Relaxed surfaces of TlHfF7 (P21)

Miller indices refer to the conventional cell with roughly a = 6.0 Å, b = 5.7 Å, c = 8.1 Å, beta = 102.9°. A slab's termination, or an adsorbate's site, needn't be the most stable one. Unless it was free, the lattice is the bulk crystal's, which may come from another functional.

A (001) slab (28 F, 4 Hf and 4 Tl atoms), relaxed in r2SCAN:
36
Lattice="5.6225 0 0 0 5.9746 0 0 0 31.2185" pbc="T T F"
F 2.761 2.368 7.434
F 4.366 0.942 9.285
Hf 2.85 2.317 9.319
F 1.481 0.818 9.371
F 4.309 3.775 9.358
F 1.51 3.841 9.536
Tl 5.588 5.318 10.29
F 2.939 2.139 11.375
F 3.652 5.467 11.421
F 0.11 3.649 11.841
F 0.862 0.343 11.931
Tl 2.842 0.602 13.062
F 4.283 2.221 13.729
F 1.772 4.733 13.841
F 1.407 2.073 13.852
Hf 0.107 3.607 13.851
F 4.555 5.212 13.884
F 2.871 0.613 15.389
F 0.06 3.558 15.83
F 1.743 4.933 17.335
Hf 2.919 0.564 17.368
F 4.218 2.098 17.366
F 4.583 5.412 17.377
F 1.472 1.949 17.489
Tl 0.03 3.568 18.156
F 3.673 3.828 19.287
F 2.922 0.521 19.378
F 0.128 2.032 19.844
F 0.841 4.678 19.797
Tl 2.777 4.827 20.929
F 4.321 0.33 21.682
F 4.293 3.352 21.847
F 1.498 0.395 21.86
Hf 0.039 1.853 21.899
F 1.555 3.228 21.934
F 5.572 1.803 23.785
